Relaxed structures from a DFT study of EtOH adsorbed on amorphous Al2O3 with 7.2 F per nm²

They can include metastable forms and reference structures, such as a clean host or a free molecule. Learned potentials proposed many of the starting structures, and made any amorphous part.

A slab (Al36C2F8H12O54), relaxed in r2SCAN+rVV10 with the first 52 atoms held:
112
Lattice="10.3634 0 0 -0.0736 10.699 0 0 0 32" pbc="T T F"
H 0.559 4.656 5
H 9.607 0.713 5.199
H 5.632 10.403 5.731
O 0.467 5.129 5.829
O 9.748 10.666 5.761
H 9.216 6.821 6.071
O 5.081 10.394 6.52
H 5.85 3.325 6.611
H 1.074 0.032 6.696
O 8.667 6.339 6.703
O 9.895 2.857 6.856
O 7.309 9.059 6.923
O 7.394 1.112 7.008
O 5.21 2.731 7.013
O 2.407 3.369 7.13
Al 9.449 4.684 7.081
Al 1.776 5.05 7.104
O 2.843 6.349 7.106
Al 8.641 10.293 7.097
O 1.708 0.529 7.281
Al 1.059 2.227 7.485
Al 5.694 1.061 7.626
O 7.882 4.029 7.639
O 9.609 8.793 7.656
Al 8.473 2.212 7.85
Al 5.698 9.097 7.78
Al 8.071 7.673 7.858
O 3.776 9.044 8.201
Al 3.864 3.176 8.336
O 0.419 4.942 8.326
O 9.387 0.712 8.424
Al 3.141 7.388 8.432
O 4.031 1.361 8.509
O 6.329 7.542 8.528
Al 2.936 10.63 8.5
O 5.972 10.427 8.972
Al 6.879 4.149 9.114
O 0.801 2.328 9.245
O 5.134 4.168 9.174
Al 10.305 8.272 9.16
O 1.593 7.613 9.329
O 9.011 7.104 9.36
O 7.605 2.534 9.503
O 2.728 4.054 9.619
Al 0.226 0.58 9.739
O 4.096 6.629 9.674
Al 0.954 4.024 9.782
O 1.936 10.629 9.955
O 7.274 5.504 10.122
Al 5.875 6.843 10.183
O 9.971 9.604 10.252
Al 4.009 4.947 10.604
Al 8.877 5.942 10.708
Al 5.889 10.097 10.681
O 10.068 4.603 10.89
Al 8.129 1.847 11.046
Al 1.994 7.237 11.042
O 9.807 1.267 11.229
O 6.34 8.382 11.206
O 7.006 0.57 11.47
O 2.49 5.626 11.536
O 5.22 5.711 11.64
O 0.314 7.437 11.654
Al 2.599 10.432 11.685
O 4.456 10.556 11.658
Al 10.081 9.139 11.903
O 2.775 8.528 11.983
O 8.043 3.245 12.115
O 2.292 1.432 12.325
O 5.209 2.502 12.311
O 8.617 5.91 12.527
O 0.903 10.182 12.591
Al 9.541 4.287 12.721
Al 0.442 1.201 12.754
Al 5.742 0.699 12.935
F 0.405 3.001 12.945
Al 7.06 8.492 12.946
O 8.844 8.521 12.944
Al 3.606 2.328 13.059
Al 6.631 3.176 13.202
Al 2.264 5.217 13.275
Al 9.967 6.955 13.341
Al 5.152 5.962 13.369
O 0.555 5.431 13.475
O 3.195 3.861 13.622
Al 2.769 8.131 13.721
O 6.599 9.999 13.678
O 6.49 7.067 13.8
O 3.482 6.513 13.856
O 6.159 4.647 14.022
F 4.262 1.021 14.057
O 9.51 1.16 14.053
O 6.81 1.687 14.084
F 1.071 7.873 14.152
O 8.713 4.091 14.406
Al 7.658 5.653 14.393
Al 7.905 0.4 14.665
F 3.451 9.269 14.68
F 9.031 6.747 14.857
Al 9.411 2.629 15.142
F 8.184 9.902 15.782
F 0.506 2.943 15.856
F 8.284 1.808 16.144
H 5.453 7.946 16.057
O 7.152 5.767 16.235
H 6.441 5.167 16.491
H 7.842 7.658 16.622
C 7.104 6.992 17.061
C 5.73 7.605 17.054
H 4.974 6.91 17.43
H 5.734 8.477 17.71
H 7.428 6.695 18.058

A slab (Al36C2F8H12O54), relaxed in r2SCAN+rVV10 with the first 52 atoms held:
112
Lattice="10.3634 0 0 -0.0736 10.699 0 0 0 32" pbc="T T F"
H 0.559 4.656 5
H 9.607 0.713 5.199
H 5.632 10.403 5.731
O 0.467 5.129 5.829
O 9.748 10.666 5.761
H 9.216 6.821 6.071
O 5.081 10.394 6.52
H 5.85 3.325 6.611
H 1.074 0.032 6.696
O 8.667 6.339 6.703
O 9.895 2.857 6.856
O 7.309 9.059 6.923
O 7.394 1.112 7.008
O 5.21 2.731 7.013
O 2.407 3.369 7.13
Al 9.449 4.684 7.081
Al 1.776 5.05 7.104
O 2.843 6.349 7.106
Al 8.641 10.293 7.097
O 1.708 0.529 7.281
Al 1.059 2.227 7.485
Al 5.694 1.061 7.626
O 7.882 4.029 7.639
O 9.609 8.793 7.656
Al 8.473 2.212 7.85
Al 5.698 9.097 7.78
Al 8.071 7.673 7.858
O 3.776 9.044 8.201
Al 3.864 3.176 8.336
O 0.419 4.942 8.326
O 9.387 0.712 8.424
Al 3.141 7.388 8.432
O 4.031 1.361 8.509
O 6.329 7.542 8.528
Al 2.936 10.63 8.5
O 5.972 10.427 8.972
Al 6.879 4.149 9.114
O 0.801 2.328 9.245
O 5.134 4.168 9.174
Al 10.305 8.272 9.16
O 1.593 7.613 9.329
O 9.011 7.104 9.36
O 7.605 2.534 9.503
O 2.728 4.054 9.619
Al 0.226 0.58 9.739
O 4.096 6.629 9.674
Al 0.954 4.024 9.782
O 1.936 10.629 9.955
O 7.274 5.504 10.122
Al 5.875 6.843 10.183
O 9.971 9.604 10.252
Al 4.009 4.947 10.604
Al 8.875 5.945 10.7
Al 5.901 10.09 10.684
O 10.066 4.612 10.875
Al 8.137 1.839 11.037
Al 1.989 7.246 11.042
O 9.811 1.253 11.24
O 6.347 8.367 11.207
O 7.028 0.554 11.477
O 2.482 5.635 11.521
O 5.217 5.71 11.646
O 0.312 7.453 11.657
Al 2.604 10.43 11.693
O 4.47 10.545 11.666
Al 10.081 9.149 11.905
O 2.77 8.535 11.982
O 8.057 3.233 12.1
O 2.317 1.425 12.348
O 5.255 2.459 12.331
O 8.625 5.93 12.507
O 0.897 10.194 12.603
Al 9.554 4.293 12.692
Al 0.457 1.216 12.771
Al 5.747 0.687 12.944
F 0.43 3.011 12.87
Al 7.058 8.43 12.939
O 8.844 8.542 12.963
Al 3.639 2.325 13.064
Al 6.677 3.146 13.216
Al 2.273 5.226 13.259
Al 9.971 6.956 13.337
Al 5.144 5.912 13.389
O 3.271 3.899 13.543
O 0.566 5.438 13.465
Al 2.771 8.133 13.723
O 6.618 9.958 13.651
O 6.489 7.029 13.835
O 3.478 6.517 13.855
O 6.183 4.612 14.01
F 4.289 1.026 14.078
O 9.518 1.192 14.105
O 6.86 1.658 14.117
F 1.068 7.877 14.155
O 8.759 4.106 14.347
Al 7.665 5.622 14.404
Al 7.936 0.32 14.52
F 3.434 9.307 14.648
F 9.017 6.758 14.85
Al 9.474 2.7 15.178
F 0.693 2.979 15.611
F 8.173 10.174 15.908
O 7.279 5.436 16.273
F 8.414 2.435 16.449
H 7.245 4.491 16.499
H 9.93 5.59 16.928
H 7.996 7.194 17.021
C 7.904 6.172 17.382
C 9.228 5.563 17.762
H 9.109 4.527 18.085
H 7.187 6.149 18.202
H 9.658 6.129 18.59

A slab (Al36C2F8H12O54), relaxed in r2SCAN+rVV10 with the first 52 atoms held:
112
Lattice="10.3634 0 0 -0.0736 10.699 0 0 0 32" pbc="T T F"
H 0.559 4.656 5
H 9.607 0.713 5.199
H 5.632 10.403 5.731
O 0.467 5.129 5.829
O 9.748 10.666 5.761
H 9.216 6.821 6.071
O 5.081 10.394 6.52
H 5.85 3.325 6.611
H 1.074 0.032 6.696
O 8.667 6.339 6.703
O 9.895 2.857 6.856
O 7.309 9.059 6.923
O 7.394 1.112 7.008
O 5.21 2.731 7.013
O 2.407 3.369 7.13
Al 9.449 4.684 7.081
Al 1.776 5.05 7.104
O 2.843 6.349 7.106
Al 8.641 10.293 7.097
O 1.708 0.529 7.281
Al 1.059 2.227 7.485
Al 5.694 1.061 7.626
O 7.882 4.029 7.639
O 9.609 8.793 7.656
Al 8.473 2.212 7.85
Al 5.698 9.097 7.78
Al 8.071 7.673 7.858
O 3.776 9.044 8.201
Al 3.864 3.176 8.336
O 0.419 4.942 8.326
O 9.387 0.712 8.424
Al 3.141 7.388 8.432
O 4.031 1.361 8.509
O 6.329 7.542 8.528
Al 2.936 10.63 8.5
O 5.972 10.427 8.972
Al 6.879 4.149 9.114
O 0.801 2.328 9.245
O 5.134 4.168 9.174
Al 10.305 8.272 9.16
O 1.593 7.613 9.329
O 9.011 7.104 9.36
O 7.605 2.534 9.503
O 2.728 4.054 9.619
Al 0.226 0.58 9.739
O 4.096 6.629 9.674
Al 0.954 4.024 9.782
O 1.936 10.629 9.955
O 7.274 5.504 10.122
Al 5.875 6.843 10.183
O 9.971 9.604 10.252
Al 4.009 4.947 10.604
Al 8.874 5.947 10.698
Al 5.903 10.088 10.685
O 10.064 4.614 10.87
Al 8.138 1.837 11.035
Al 1.988 7.248 11.043
O 9.81 1.251 11.242
O 6.35 8.364 11.211
O 7.03 0.55 11.48
O 2.482 5.637 11.519
O 5.217 5.713 11.645
O 0.312 7.456 11.659
Al 2.604 10.429 11.694
O 4.472 10.541 11.667
Al 10.081 9.149 11.907
O 2.769 8.536 11.984
O 8.056 3.235 12.092
O 2.319 1.424 12.348
O 5.255 2.455 12.325
O 8.627 5.938 12.5
O 0.895 10.196 12.606
Al 9.554 4.299 12.681
Al 0.459 1.22 12.771
Al 5.745 0.685 12.942
F 0.43 3.013 12.855
Al 7.06 8.421 12.943
O 8.847 8.547 12.976
Al 3.64 2.325 13.063
Al 6.676 3.147 13.206
Al 2.274 5.227 13.258
Al 9.968 6.953 13.343
Al 5.146 5.91 13.389
O 3.277 3.902 13.534
O 0.568 5.439 13.46
Al 2.771 8.132 13.725
O 6.623 9.954 13.654
O 3.48 6.517 13.854
O 6.491 7.024 13.852
O 6.185 4.61 14.002
F 4.291 1.025 14.077
O 9.516 1.2 14.111
O 6.86 1.663 14.112
F 1.069 7.877 14.158
O 8.769 4.106 14.331
Al 7.662 5.606 14.435
Al 7.935 0.326 14.503
F 3.438 9.304 14.65
F 9.017 6.747 14.862
Al 9.492 2.715 15.175
F 0.726 2.952 15.573
F 8.147 10.272 15.948
O 7.343 5.302 16.298
F 8.445 2.609 16.489
H 7.554 4.364 16.486
H 7.328 8.018 16.463
C 7.777 6.137 17.427
H 8.86 6.25 17.366
H 5.982 7.317 17.389
C 7.063 7.457 17.358
H 7.357 8.069 18.211
H 7.521 5.578 18.326

A slab (Al36C2F8H12O54), relaxed in r2SCAN+rVV10 with the first 52 atoms held:
112
Lattice="10.3634 0 0 -0.0736 10.699 0 0 0 32" pbc="T T F"
H 0.559 4.656 5
H 9.607 0.713 5.199
H 5.632 10.403 5.731
O 0.467 5.129 5.829
O 9.748 10.666 5.761
H 9.216 6.821 6.071
O 5.081 10.394 6.52
H 5.85 3.325 6.611
H 1.074 0.032 6.696
O 8.667 6.339 6.703
O 9.895 2.857 6.856
O 7.309 9.059 6.923
O 7.394 1.112 7.008
O 5.21 2.731 7.013
O 2.407 3.369 7.13
Al 9.449 4.684 7.081
Al 1.776 5.05 7.104
O 2.843 6.349 7.106
Al 8.641 10.293 7.097
O 1.708 0.529 7.281
Al 1.059 2.227 7.485
Al 5.694 1.061 7.626
O 7.882 4.029 7.639
O 9.609 8.793 7.656
Al 8.473 2.212 7.85
Al 5.698 9.097 7.78
Al 8.071 7.673 7.858
O 3.776 9.044 8.201
Al 3.864 3.176 8.336
O 0.419 4.942 8.326
O 9.387 0.712 8.424
Al 3.141 7.388 8.432
O 4.031 1.361 8.509
O 6.329 7.542 8.528
Al 2.936 10.63 8.5
O 5.972 10.427 8.972
Al 6.879 4.149 9.114
O 0.801 2.328 9.245
O 5.134 4.168 9.174
Al 10.305 8.272 9.16
O 1.593 7.613 9.329
O 9.011 7.104 9.36
O 7.605 2.534 9.503
O 2.728 4.054 9.619
Al 0.226 0.58 9.739
O 4.096 6.629 9.674
Al 0.954 4.024 9.782
O 1.936 10.629 9.955
O 7.274 5.504 10.122
Al 5.875 6.843 10.183
O 9.971 9.604 10.252
Al 4.009 4.947 10.604
Al 8.877 5.944 10.708
Al 5.892 10.093 10.683
O 10.068 4.606 10.889
Al 8.131 1.843 11.043
Al 1.99 7.236 11.041
O 9.809 1.266 11.229
O 6.342 8.378 11.21
O 7.01 0.566 11.47
O 2.485 5.625 11.532
O 5.217 5.712 11.643
O 0.309 7.435 11.653
Al 2.6 10.427 11.687
O 4.459 10.55 11.662
Al 10.078 9.138 11.902
O 2.77 8.526 11.98
O 8.046 3.242 12.108
O 2.297 1.427 12.328
O 5.215 2.493 12.306
O 8.616 5.909 12.527
O 0.901 10.181 12.59
Al 9.546 4.285 12.712
Al 0.447 1.2 12.752
Al 5.744 0.694 12.937
F 0.414 3.001 12.934
O 8.842 8.518 12.947
Al 7.057 8.481 12.955
Al 3.612 2.327 13.056
Al 6.635 3.168 13.192
Al 2.265 5.22 13.271
Al 9.964 6.956 13.343
Al 5.147 5.955 13.377
O 0.555 5.433 13.477
O 3.204 3.866 13.607
Al 2.764 8.133 13.721
O 6.608 9.996 13.675
O 6.489 7.056 13.81
O 3.476 6.516 13.855
O 6.162 4.636 14.011
F 4.27 1.028 14.061
O 9.517 1.165 14.056
O 6.819 1.685 14.085
F 1.063 7.872 14.153
O 8.729 4.091 14.39
Al 7.657 5.645 14.375
Al 7.912 0.391 14.644
F 3.42 9.301 14.658
F 9.017 6.747 14.86
Al 9.428 2.636 15.136
F 0.529 2.97 15.834
F 8.217 9.944 15.795
F 8.299 1.887 16.174
O 7.148 5.612 16.225
H 6.719 4.779 16.458
H 9.776 5.246 16.912
H 8.16 7.161 17.07
C 7.877 6.157 17.378
C 9.06 5.295 17.733
H 8.751 4.279 17.992
H 7.152 6.229 18.189
H 9.566 5.719 18.601
